Relaxed structures: amorphous SiO2/HfO2 with an oxide layer of 75% Zr and 25% W

Each slab has the added oxide between SiO2 below and HfO2 above. Learned potentials melted, quenched and relaxed it. DFT then relaxed only its middle, for up to 12 steps.

A slab (Hf24O114Si24W2Zr6), relaxed in r2SCAN:
170
Lattice="10.5 0 0 0 10.5 0 0 0 30" pbc="T T F"
O 4.544 0.043 5.546
O 7.251 0.693 5.463
O 0.292 7.362 5.493
O 1.915 9.595 5.618
O 9.718 9.804 5.578
O 3.735 7.748 5.688
O 5.562 2.706 5.936
O 0.119 4.393 5.911
Si 5.759 1.071 6.1
Si 0.486 8.895 6.063
Si 3.477 9.357 6.068
Si 8.717 0.44 6.194
O 9.642 1.796 6.193
O 4.323 5.068 6.193
Si 0.344 5.976 6.39
Si 3.5 6.407 6.65
Si 5.507 4.121 6.808
Si 10.071 3.192 6.905
O 6.832 5.11 6.94
O 1.92 6.02 6.867
O 9.479 6.137 7.319
O 5.866 0.78 7.696
O 8.721 3.647 7.67
O 0.529 8.757 7.697
O 3.595 9.379 7.697
O 8.28 10.356 7.666
Si 8.234 5.179 7.807
O 0.654 3.058 8.121
O 4.152 6.838 8.077
O 6.113 8.684 8.082
O 5.189 3.599 8.316
Si 6.819 10.139 8.349
Si 4.563 8.34 8.501
O 3.019 2.024 8.62
O 0.574 0.648 8.693
Si 1.417 1.973 8.984
Si 0.458 9.596 9.069
Si 4.193 2.97 9.338
O 7.956 5.42 9.391
O 9.531 9.351 9.771
O 7.042 10.25 9.931
O 4.279 8.315 10.084
O 1.555 9.282 10.211
O 3.282 3.855 10.389
O 10.329 5.452 10.526
O 4.83 2.105 10.582
O 1.376 2.185 10.632
Si 8.45 10.079 10.735
Si 8.736 5.181 10.818
O 2.279 6.573 10.89
O 8.927 1.072 11.115
O 3.25 0.382 11.257
Si 3.581 7.481 11.296
W 3.074 2.191 11.417
O 8.476 3.689 11.426
Si 0.824 6.227 11.568
Si 2.085 9.773 11.673
O 8.248 6.336 11.867
O 8.259 9.051 11.965
O 4.79 6.736 12.073
O 0.01 7.578 12.082
Si 8.597 2.244 12.208
O 2.929 8.57 12.326
Si 8.927 7.676 12.52
O 1.131 0.055 12.669
O 1.006 5.297 12.858
O 7.273 1.785 13.02
O 2.821 2.424 13.132
O 9.835 2.233 13.26
Si 4.918 6.41 13.661
O 6.196 5.464 13.987
O 3.613 5.572 14.044
Zr 0.959 1.542 14.053
O 8.684 7.729 14.121
O 4.955 7.801 14.522
O 5.213 0.004 14.728
Zr 1.796 5.53 14.662
Hf 6.786 1.352 14.877
O 7.982 3.557 14.941
O 5.526 2.994 15.042
Si 6.481 4.278 15.048
O 1.238 3.417 15.054
O 7.916 10.161 15.058
O 1.48 7.409 15.2
Si 8.316 8.645 15.441
O 0.887 0.238 15.506
W 5.008 9.125 15.89
O 7.014 7.912 16.207
O 9.637 8.64 16.389
Zr 1.089 8.927 16.356
O 3.317 9.395 16.386
O 6.755 4.954 16.547
O 2.586 5.157 16.611
Hf 8.577 3.591 16.851
O 10.142 4.953 16.873
O 7.348 1.849 17.008
Hf 1.36 3.506 17.006
O 5.926 10.002 17.178
O 4.667 7.405 17.255
O 2.649 2.072 17.399
O 10.123 2.301 17.368
Zr 6.506 6.608 17.802
Hf 3.164 6.348 18.133
O 1.213 7.372 18.208
O 1.227 9.998 18.45
O 8.395 7.158 18.546
O 8.288 4.593 18.618
O 8.346 9.966 18.598
Hf 6.717 0.813 18.675
O 4.81 5.289 18.689
Hf 9.993 0.743 18.798
O 1.436 4.75 18.767
Zr 10.06 5.975 18.756
Zr 2.834 0.955 18.976
O 4.72 0.204 19.111
O 6.196 2.614 19.611
O 6.264 7.793 19.631
O 0.936 1.836 19.715
O 8.525 1.777 19.661
O 3.226 7.742 19.776
O 3.326 2.558 20.1
Hf 1.297 8.64 20.081
Hf 8.278 8.617 20.081
Hf 4.82 3.982 20.21
Hf 8.048 3.585 20.292
O 10.138 7.46 20.315
Hf 4.787 9.026 20.264
Hf 1.521 3.618 20.378
O 10.019 4.586 20.591
O 10.078 10.012 20.585
O 2.857 10.066 20.73
O 6.663 10.075 20.689
O 6.564 4.886 20.815
O 3.049 4.958 20.808
O 4.796 3.649 22.372
O 1.296 3.651 22.374
O 8.293 3.651 22.375
O 1.297 8.901 22.371
O 4.794 8.898 22.373
O 8.293 8.901 22.37
O 1.296 0.928 22.567
O 4.795 0.925 22.567
O 8.294 0.927 22.566
O 1.294 6.176 22.565
O 4.795 6.173 22.567
O 8.294 6.176 22.566
Hf 3.043 5.06 22.855
Hf 6.544 5.06 22.858
Hf 10.044 5.061 22.858
Hf 3.044 10.31 22.858
Hf 6.544 10.31 22.857
Hf 10.045 10.313 22.854
Hf 1.296 2.396 23.958
Hf 4.796 2.395 23.956
Hf 8.295 2.396 23.957
Hf 1.296 7.646 23.954
Hf 4.795 7.644 23.956
Hf 8.295 7.646 23.953
O 3.046 3.687 24.328
O 6.542 3.687 24.33
O 10.045 3.689 24.33
O 3.044 8.937 24.33
O 6.545 8.937 24.329
O 10.044 8.939 24.323
O 3.045 1.246 24.384
O 6.545 1.246 24.383
O 10.045 1.248 24.382
O 3.044 6.496 24.38
O 6.545 6.496 24.383
O 10.045 6.499 24.381

A slab (Hf24O114Si24W2Zr6), relaxed in r2SCAN:
170
Lattice="10.5 0 0 0 10.5 0 0 0 30" pbc="T T F"
O 6.674 5.241 5.451
O 9.338 4.465 5.591
O 5.724 2.921 5.695
O 8.583 6.984 5.68
O 5.652 0.36 5.824
O 3.814 4.537 5.906
O 0.122 8.522 5.922
O 7.84 9.416 5.918
O 0.932 2.723 5.967
Si 5.435 4.437 6.149
Si 8.158 5.497 6.08
O 5.369 8.294 6.071
O 1.144 0.239 6.165
O 3.397 1.702 6.258
O 3.029 6.829 6.287
Si 9.041 8.372 6.336
Si 5.002 1.686 6.441
Si 0.051 3.935 6.545
Si 6.322 9.556 6.484
Si 1.845 1.586 6.668
O 1.177 5.092 6.767
O 2.973 9.179 6.812
Si 1.333 9.261 6.769
Si 2.759 5.348 6.868
Si 4.019 7.942 6.903
O 5.596 4.886 7.712
O 8.157 5.403 7.708
O 9.838 3.473 7.94
O 5.412 1.902 7.986
O 8.956 8.503 7.958
O 6.14 9.698 8.102
O 1.737 1.59 8.287
O 4.577 7.365 8.339
O 0.969 8.95 8.326
O 3.217 5.222 8.451
Si 8.679 4.283 8.758
Si 4.744 5.787 8.765
O 9.903 0.354 9.02
Si 9.995 9.21 8.971
O 7.448 3.324 9.216
Si 6.199 2.298 9.365
Si 0.73 1.181 9.522
Si 5.936 9.937 9.708
O 6.65 0.879 9.987
O 9.33 5.098 9.964
O 5.394 5.698 10.216
O 4.406 10.038 10.319
O 1.516 0.146 10.478
O 0.198 2.321 10.549
O 5.345 3.109 10.503
O 10.253 8.637 10.466
O 6.681 8.808 10.631
Si 5.819 4.492 11.231
Si 0.996 9.335 11.305
Si 8.975 5.039 11.524
O 2.434 8.596 11.524
O 7.411 4.556 11.634
Si 3.701 9.618 11.762
Si 0.068 2.532 12.169
O 9.226 6.478 12.203
O 9.973 4.036 12.27
Si 6.477 8.747 12.262
O 5.081 4.753 12.631
O 4.9 8.878 12.578
O 0.324 9.776 12.687
O 3.176 0.297 12.753
O 1.512 2.306 12.866
O 7.425 9.886 12.904
O 9.387 1.719 12.996
O 6.879 7.298 12.956
Si 8.409 6.878 13.542
Si 2.418 1.299 13.798
Zr 9.212 10.081 13.75
Zr 5.92 5.427 14.27
O 7.984 5.519 14.323
O 9.039 8.137 14.285
O 3.606 2.004 14.667
Zr 8.691 2.819 14.798
O 10.368 3.775 14.836
O 1.408 0.693 14.936
O 6.646 3.339 14.955
O 1.773 7.81 15.123
O 9.085 0.829 15.369
O 4.432 4.735 15.39
O 5.362 7.191 15.387
Zr 4.848 2.968 15.857
O 10.058 6.337 16.125
W 0.774 7.623 16.48
Hf 0.323 0.925 16.592
Zr 0.342 4.384 16.632
O 0.101 9.349 16.554
O 9.152 2.857 16.837
O 7.404 6.278 16.878
O 1.828 5.838 16.972
W 6.022 7.368 17.031
O 6.826 9.014 16.955
O 1.483 2.706 17.053
O 4.607 3.155 17.858
O 5.082 5.889 18.082
O 1.793 8.012 18.184
O 1.636 0.549 18.313
O 4.436 8.16 18.328
O 9.542 0.672 18.389
O 7.022 0.869 18.451
O 7.262 4.214 18.5
O 9.528 7.731 18.484
O 4.155 0.656 18.574
O 9.996 4.58 18.569
Zr 3.039 6.214 18.568
Hf 2.86 2.354 18.679
Hf 8.007 9.543 18.713
Hf 8.232 2.462 18.764
Hf 8.249 5.952 18.933
O 7.097 7.66 18.905
Hf 2.976 9.566 18.944
O 2.475 4.334 19.049
Hf 5.561 4.264 19.799
Hf 5.58 0.885 20.029
Hf 0.253 0.725 20.059
O 1.521 6.295 20.118
Hf 0.233 7.85 20.069
O 1.389 2.419 20.16
O 6.664 2.588 20.236
Hf 0.689 4.415 20.175
Hf 5.544 7.681 20.162
O 6.617 9.603 20.198
O 1.436 9.519 20.322
O 9.372 2.427 20.431
O 4.133 2.541 20.44
O 6.726 5.838 20.377
O 4.152 6.102 20.458
O 9.337 9.549 20.456
O 9.491 6.069 20.569
O 4.123 9.42 20.567
O 0.035 0.778 22.166
O 5.284 0.77 22.162
O 0.029 4.287 22.163
O 5.278 4.273 22.157
O 0.037 7.792 22.174
O 5.285 7.768 22.165
O 2.749 4.276 22.35
O 2.754 0.776 22.359
O 8.005 0.777 22.362
O 8.001 4.282 22.357
O 2.755 7.779 22.362
O 8.007 7.781 22.369
Hf 3.865 2.527 22.639
Hf 9.114 2.531 22.643
Hf 3.869 6.025 22.64
Hf 3.87 9.527 22.645
Hf 9.119 6.031 22.653
Hf 9.123 9.531 22.657
Hf 6.53 0.774 23.75
Hf 1.281 4.28 23.747
Hf 6.527 4.275 23.745
Hf 1.281 0.78 23.751
Hf 1.287 7.781 23.757
Hf 6.532 7.774 23.753
O 5.23 2.526 24.116
O 10.481 2.539 24.117
O 5.234 6.019 24.119
O 10.488 6.035 24.127
O 5.235 9.523 24.123
O 10.486 9.539 24.138
O 2.424 2.53 24.169
O 7.672 2.528 24.168
O 2.431 6.026 24.168
O 7.677 6.024 24.178
O 2.43 9.531 24.174
O 7.676 9.528 24.18

A slab (Hf24O114Si24W2Zr6), relaxed in r2SCAN:
170
Lattice="10.5 0 0 0 10.5 0 0 0 30" pbc="T T F"
O 9.456 5.36 5.481
O 6.75 5.894 5.502
O 4.896 7.964 5.477
O 4.37 0.25 5.777
O 0.571 7.324 5.777
O 1.628 4.806 5.863
O 4.18 5.397 5.935
O 2.514 9.02 5.878
Si 5.356 6.507 6.096
O 6.089 2.103 6.244
O 3.513 2.834 6.222
Si 0.357 5.767 6.216
Si 4.083 9.208 6.201
O 0.042 10.028 6.231
Si 8.049 5.33 6.308
Si 1.043 8.726 6.438
Si 3.06 4.377 6.536
Si 4.574 1.642 6.595
O 7.927 3.803 6.816
O 8.487 1.21 7.013
Si 7.349 2.369 7.224
Si 9.803 0.37 7.435
O 8.207 6.273 7.628
O 5.62 6.753 7.678
O 0.142 5.611 7.837
O 4.476 9.098 7.782
O 1.114 8.47 8.03
O 0.369 1.413 8.14
O 4.504 1.344 8.2
O 2.906 4.525 8.159
Si 4.758 7.742 8.616
O 9.441 9.755 8.564
Si 9.351 6.058 8.742
O 6.78 2.412 8.761
O 3.315 7.041 8.782
Si 0.017 8.71 9.188
Si 5.585 1.469 9.379
Si 3.017 5.576 9.405
O 9.571 7.451 9.538
Si 0.678 1.682 9.737
O 6.001 10.463 9.745
O 0.927 3.237 9.979
O 9.451 4.974 9.952
O 5.551 8.031 9.954
O 2.022 0.897 10.183
O 1.646 5.629 10.281
O 4.301 5.306 10.377
O 0.914 9.069 10.485
Si 0.417 4.609 10.625
O 10.017 1.206 10.747
Si 5.251 9.425 10.726
O 5.055 2.043 10.826
O 3.64 9.503 10.8
Si 2.123 10.017 11.022
O 7.555 1.656 11.209
O 6.417 4.106 11.288
Si 5.442 5.356 11.535
Si 6.327 2.567 11.711
Si 8.858 0.896 11.827
O 6.405 6.585 11.778
O 8.698 9.819 12.013
O 6.003 9.375 12.14
O 0.219 4.522 12.237
Zr 7.822 7.961 12.3
O 9.334 6.708 12.581
O 1.91 10.136 12.617
O 4.51 5.119 12.937
O 9.063 1.763 13.242
Si 9.653 5.284 13.21
O 6.471 2.517 13.346
O 8.311 4.348 13.342
O 4.257 0.266 13.788
Si 2.67 0.2 13.935
Si 8.003 2.845 13.855
O 1.941 6.349 14.097
O 4.416 7.754 14.103
O 7.226 8.077 14.095
W 3.71 6.172 14.223
Zr 5.892 9.583 14.207
O 1.9 1.538 14.416
O 10.018 5.395 14.803
O 7.425 0.171 14.853
O 2.435 9.644 15.233
O 8.13 2.959 15.513
O 3.638 5.519 15.87
O 1.185 3.809 16.043
Zr 1.257 5.685 16.087
O 5.046 9.245 16.136
Zr 1.336 1.887 16.275
Hf 8.041 1.046 16.424
Zr 8.491 5.081 16.454
O 10.087 1.079 16.837
O 6.919 6.005 16.776
W 3.446 9.441 16.803
O 2.966 0.884 17
O 10.076 6.31 17.019
O 2.781 7.795 17.05
O 6.307 1.129 17.189
O 1.57 5.13 18.415
O 1.3 2.384 18.519
O 8.328 2.378 18.636
O 8.484 4.979 18.557
O 4.101 9.942 18.552
O 8.322 10.401 18.609
O 4.884 7.556 18.705
O 8.275 7.586 18.746
O 4.8 5.053 18.796
O 1.239 10.348 18.837
Hf 6.528 6.406 18.893
Hf 10.07 1.164 19.04
O 4.749 2.125 19.026
Zr 3.125 6.487 19.033
O 1.252 7.536 18.968
Hf 2.95 1.192 19.137
Hf 6.619 1.31 19.113
Hf 10.001 6.574 19.087
Hf 1.324 3.896 20.119
Hf 8.354 3.814 20.244
Hf 8.236 9.05 20.213
Hf 4.77 3.754 20.284
Hf 1.27 9.019 20.328
Hf 4.794 8.956 20.285
O 10.119 2.716 20.404
O 2.915 2.737 20.519
O 6.624 2.772 20.541
O 3.092 7.907 20.549
O 6.539 7.912 20.486
O 10.1 5.238 20.638
O 6.697 5.26 20.614
O 9.954 8.002 20.583
O 6.434 10.43 20.599
O 9.96 0.003 20.711
O 2.989 5.238 20.689
O 3.053 10.465 20.764
O 1.286 4.099 22.368
O 4.793 4.099 22.37
O 8.287 4.096 22.372
O 1.286 9.348 22.368
O 4.796 9.348 22.369
O 8.287 9.347 22.372
O 1.286 1.372 22.561
O 4.788 1.373 22.563
O 8.285 1.371 22.569
O 1.288 6.623 22.56
O 4.79 6.623 22.564
O 8.289 6.622 22.566
Hf 3.038 0.259 22.852
Hf 6.537 0.256 22.857
Hf 10.036 0.257 22.855
Hf 3.039 5.509 22.852
Hf 6.539 5.506 22.856
Hf 10.037 5.508 22.854
Hf 1.287 2.843 23.95
Hf 4.788 2.843 23.953
Hf 8.287 2.842 23.955
Hf 1.29 8.093 23.951
Hf 4.792 8.093 23.953
Hf 8.29 8.092 23.955
O 3.037 4.135 24.322
O 6.537 4.133 24.329
O 10.036 4.135 24.326
O 3.039 9.385 24.321
O 6.538 9.383 24.331
O 10.038 9.385 24.327
O 3.036 1.695 24.376
O 6.535 1.692 24.383
O 10.038 1.694 24.38
O 3.039 6.945 24.378
O 6.54 6.942 24.382
O 10.041 6.944 24.378

A slab (Hf24O114Si24W2Zr6), relaxed in r2SCAN:
170
Lattice="10.5 0 0 0 10.5 0 0 0 29" pbc="T T F"
O 3.771 7.743 5.139
O 9.585 5.311 5.242
O 9.933 0.17 5.417
O 9.465 2.635 5.365
O 1.26 6.575 5.416
O 5.697 9.625 5.42
O 1.648 9.165 5.517
O 7.476 1.032 5.78
Si 2.315 7.725 5.835
O 9.752 8.157 5.795
O 6.062 6.858 5.91
Si 5.131 8.196 5.926
Si 10.224 6.617 5.981
Si 9.016 1.282 6.133
O 4.958 1.707 6.116
Si 0.182 9.459 6.133
Si 6.038 0.501 6.242
Si 9.757 3.975 6.171
O 5.662 4.224 6.484
O 0.708 3.971 6.888
Si 4.71 3.021 7.054
O 3.136 3.356 7.082
Si 5.891 5.716 7.084
O 8.655 4.036 7.359
O 2.402 7.455 7.445
O 4.741 8.423 7.497
O 9.818 6.382 7.552
O 0.458 9.829 7.709
O 6.136 0.165 7.802
O 9.345 1.273 7.754
Si 1.774 3.389 7.953
O 4.539 5.926 7.976
O 7.151 5.95 8.073
Si 8.667 5.42 8.193
Si 3.788 7.325 8.252
O 1.317 1.88 8.384
Si 0.189 0.711 8.543
O 5.104 2.772 8.599
O 1.661 4.4 9.207
Si 5.921 10.376 9.366
O 9.385 4.94 9.608
O 6.631 8.949 9.71
O 3.559 7.741 9.795
O 4.391 10.212 9.871
O 10.38 0.505 10.094
O 6.501 1.208 10.136
Si 5.684 2.623 10.112
Si 0.456 5.004 10.099
O 0.692 6.603 10.315
O 8.796 7.805 10.424
O 6.543 3.909 10.682
Si 3.486 9.12 10.685
O 2.018 9.793 10.783
Si 7.265 8.049 10.873
O 4.428 2.508 11.097
Si 1.029 0.505 11.247
O 1.883 1.887 11.183
O 6.718 6.562 11.189
Si 10.057 7.275 11.255
O 0.667 4.326 11.582
Si 6.281 5.111 11.775
O 4.677 5.25 11.937
Si 3.195 2.2 12.062
O 0.188 8.414 12.133
O 3.974 8.826 12.199
O 7.126 9.014 12.201
O 9.64 6.077 12.352
O 0.303 0.461 12.684
O 3.453 0.961 13.03
O 3.025 3.488 13.03
O 2.341 5.939 12.983
Si 3.666 4.952 13.134
W 0.625 5.308 13.219
O 6.941 4.791 13.251
Zr 10.26 9.396 13.758
O 8.555 7.781 13.9
Zr 3.596 9.751 13.959
W 7.014 8.985 14.066
O 5.802 7.653 14.185
O 0.52 3.937 14.332
O 5.769 10.354 14.411
O 4.323 5.239 14.549
O 0.399 6.644 14.536
O 1.634 9.277 14.464
O 8.453 10.274 14.464
Si 6.984 4.255 14.815
O 5.911 3.076 15.041
O 8.453 3.716 15.207
O 3.618 8.224 15.415
Zr 8.813 6.974 15.745
O 3.662 0.462 15.77
Hf 4.797 6.706 15.755
Hf 5.506 1.392 15.939
O 6.771 5.591 15.896
Zr 1.653 7.798 16.005
O 7.379 8.579 15.993
O 10.038 8.592 15.962
Zr 10.172 3.171 16.145
O 9.89 1.242 16.182
O 9.962 5.468 16.588
O 2.911 6.149 16.601
Hf 8.702 10.241 16.611
O 7.092 0.806 16.902
O 1.564 2.459 17.335
O 1.814 9.323 17.322
Zr 2.775 0.699 17.597
O 4.506 1.986 17.606
O 5.141 7.158 17.778
O 8.242 6.974 17.892
O 1.013 7.127 18.022
O 9.747 3.474 18.144
O 6.607 3.698 18.223
Hf 6.585 5.685 18.375
O 9.476 9.508 18.499
Hf 10.032 5.67 18.554
Hf 2.814 5.92 18.566
O 3.869 10.034 18.845
O 4.504 4.88 18.987
O 1.244 0.438 19.108
O 1.318 4.723 19.124
Hf 0.895 8.966 19.136
Hf 1.034 2.57 19.284
Hf 4.853 2.915 19.331
O 6.621 9.511 19.277
Hf 4.894 8.557 19.436
Hf 8.156 3.051 19.5
O 8.293 5.04 19.497
Hf 8.134 8.342 19.519
O 2.994 2.23 19.866
O 3.037 7.413 19.864
O 6.492 1.983 20.041
O 6.492 7 19.99
O 9.979 7.334 19.99
O 9.778 1.932 20.059
O 1.197 3.235 21.626
O 4.703 3.234 21.62
O 8.201 3.235 21.623
O 1.202 8.485 21.637
O 4.704 8.486 21.637
O 8.206 8.489 21.638
O 1.202 0.708 21.824
O 4.702 0.706 21.823
O 8.202 0.707 21.831
O 1.204 5.96 21.824
O 4.703 5.96 21.82
O 8.203 5.962 21.825
Hf 2.952 1.824 22.107
Hf 6.452 1.823 22.108
Hf 9.951 1.825 22.112
Hf 2.953 7.077 22.117
Hf 6.453 7.077 22.117
Hf 9.953 7.078 22.119
Hf 1.202 4.488 23.21
Hf 4.702 4.487 23.205
Hf 8.2 4.487 23.209
Hf 1.202 9.742 23.219
Hf 4.701 9.741 23.22
Hf 8.202 9.739 23.223
O 2.952 0.391 23.641
O 6.449 0.388 23.644
O 9.953 0.39 23.645
O 2.953 3.195 23.576
O 6.451 3.193 23.577
O 9.948 3.195 23.584
O 2.954 5.635 23.638
O 6.45 5.634 23.638
O 9.952 5.635 23.638
O 2.952 8.447 23.59
O 6.454 8.445 23.592
O 9.955 8.447 23.594

A slab (Hf24O114Si24W2Zr6), relaxed in r2SCAN:
170
Lattice="10.5 0 0 0 10.5 0 0 0 30" pbc="T T F"
O 0.125 0.099 5.422
O 0.422 7.996 5.48
O 2.744 9.601 5.629
O 8.546 9.056 5.726
O 8.246 1.367 5.847
Si 1.164 9.407 5.888
O 7.656 3.997 6.031
O 8.871 6.288 5.989
Si 9.131 0.048 6.129
Si 9.46 7.758 6.21
O 4.395 0.877 6.579
O 6.388 6.367 6.566
O 4.925 8.612 6.644
Si 7.792 2.586 6.836
Si 7.702 5.45 6.765
Si 3.871 9.848 6.814
O 3.899 6.18 7.286
Si 5.206 7.167 7.327
O 3.931 3.467 7.39
O 6.352 2.299 7.49
O 1.158 9.436 7.5
Si 4.771 2.083 7.622
O 9.624 7.905 7.845
O 9.299 10.493 7.758
O 8.867 2.793 8.047
Si 3.706 4.853 8.222
Si 10.282 9.322 8.306
O 7.91 5.144 8.371
O 3.472 9.816 8.402
O 2.251 5.004 8.921
O 5.641 7.363 8.892
O 4.45 1.598 9.135
Si 8.786 3.986 9.158
O 10.263 4.586 9.235
O 4.875 4.899 9.361
Si 4.242 0.066 9.646
O 0.05 9.577 9.863
Si 1.135 4.614 10.014
Si 5.365 6.284 10.069
O 5.715 10.029 10.138
O 8.16 3.788 10.604
O 6.709 6.107 10.932
O 3.322 0.018 10.962
O 6.967 1.666 11.01
O 1.227 3.269 10.969
O 4.227 6.694 11.134
O 1.916 8.131 11.077
O 1.19 5.692 11.204
Si 6.627 0.142 11.348
Si 0.593 9.005 11.269
O 8.095 9.991 11.581
Si 7.46 2.962 11.802
O 9.877 8.162 11.94
Zr 2.586 6.651 12.175
O 1.145 10.148 12.341
Si 2.769 10.252 12.443
O 6.07 3.566 12.485
Si 1.234 3.707 12.549
Si 6.956 6.401 12.484
Si 8.567 8.831 12.598
O 5.834 0.093 12.748
O 7.231 7.94 12.726
O 8.54 2.881 13.005
O 2.666 4.404 13.018
O 8.218 5.549 12.968
O 0.049 4.568 13.281
O 3.429 8.96 13.335
O 3.358 0.931 13.407
O 1.27 2.404 13.505
O 5.721 5.952 13.466
Si 5.871 4.383 13.878
O 1.639 7.318 13.966
O 8.998 9.172 14.113
W 8.994 4.348 14.253
Zr 2.998 2.694 14.375
Zr 5.034 10.374 14.507
O 4.603 4.045 14.829
O 7.142 4.053 14.825
W 2.599 8.228 15.197
O 6.623 9.509 15.289
O 9.224 5.806 15.425
O 4.817 1.632 15.457
Si 8.226 9.495 15.499
O 9.615 3.214 15.578
O 3.877 7.079 15.62
O 3.343 9.803 15.693
O 8.619 0.517 15.837
O 2.388 2.991 16.314
O 1.367 8.261 16.572
O 1.11 5.417 16.702
O 8.797 8.53 16.702
Zr 5.184 3.118 16.765
Hf 10.134 6.884 16.844
Zr 9.281 1.865 16.986
O 6.283 4.964 17.028
Si 2.128 4.335 17.273
Hf 5.001 6.483 17.272
O 7.013 2.416 17.42
O 3.702 4.802 17.437
O 6.144 8.04 17.409
O 0.51 1.066 17.573
O 4.117 2.392 18.406
O 8.759 6.475 18.405
O 3.565 7.256 18.557
O 5.963 0.041 18.723
O 8.503 0.184 18.714
Hf 2.04 1.659 18.666
O 9.031 3.335 18.69
O 1.563 3.648 18.68
Zr 7.505 4.855 18.66
O 0.598 7.115 18.68
O 2.992 10.314 18.7
Hf 7.173 8.911 18.787
Hf 2.035 8.527 18.87
Hf 7.045 1.677 19.342
O 5.97 6.176 19.254
O 6.283 3.612 19.694
O 0.535 1.642 20.166
Hf 9.816 6.799 20.23
O 0.608 9.098 20.171
Hf 4.5 10.368 20.195
Hf 9.773 0.03 20.309
Hf 4.405 3.254 20.289
Hf 4.522 6.942 20.335
O 5.729 8.663 20.293
Hf 10.187 3.557 20.354
O 8.508 8.603 20.522
O 0.534 5.268 20.63
O 5.6 1.501 20.738
O 3.091 1.662 20.672
O 3.622 5.103 20.706
O 8.483 5.15 20.65
O 3.159 8.591 20.701
O 8.469 1.682 20.814
O 4.351 3.393 22.382
O 9.603 3.39 22.389
O 4.351 6.886 22.379
O 9.604 6.884 22.388
O 4.351 10.386 22.377
O 9.604 10.387 22.388
O 1.822 3.39 22.569
O 7.077 3.388 22.579
O 1.821 6.883 22.575
O 7.075 6.888 22.581
O 1.825 10.386 22.575
O 7.076 10.387 22.578
Hf 2.941 1.639 22.856
Hf 8.194 1.637 22.869
Hf 2.942 5.137 22.861
Hf 8.194 5.139 22.872
Hf 2.939 8.635 22.858
Hf 8.191 8.637 22.871
Hf 0.359 3.386 23.97
Hf 5.605 3.387 23.966
Hf 0.357 6.884 23.973
Hf 5.601 6.887 23.967
Hf 0.359 10.385 23.969
Hf 5.602 10.386 23.963
O 4.309 1.638 24.331
O 9.563 1.637 24.343
O 4.307 5.146 24.34
O 9.561 5.143 24.349
O 4.308 8.638 24.331
O 9.564 8.639 24.342
O 1.506 1.639 24.386
O 6.75 1.637 24.39
O 1.506 5.132 24.393
O 6.749 5.135 24.394
O 1.507 8.634 24.392
O 6.75 8.638 24.394
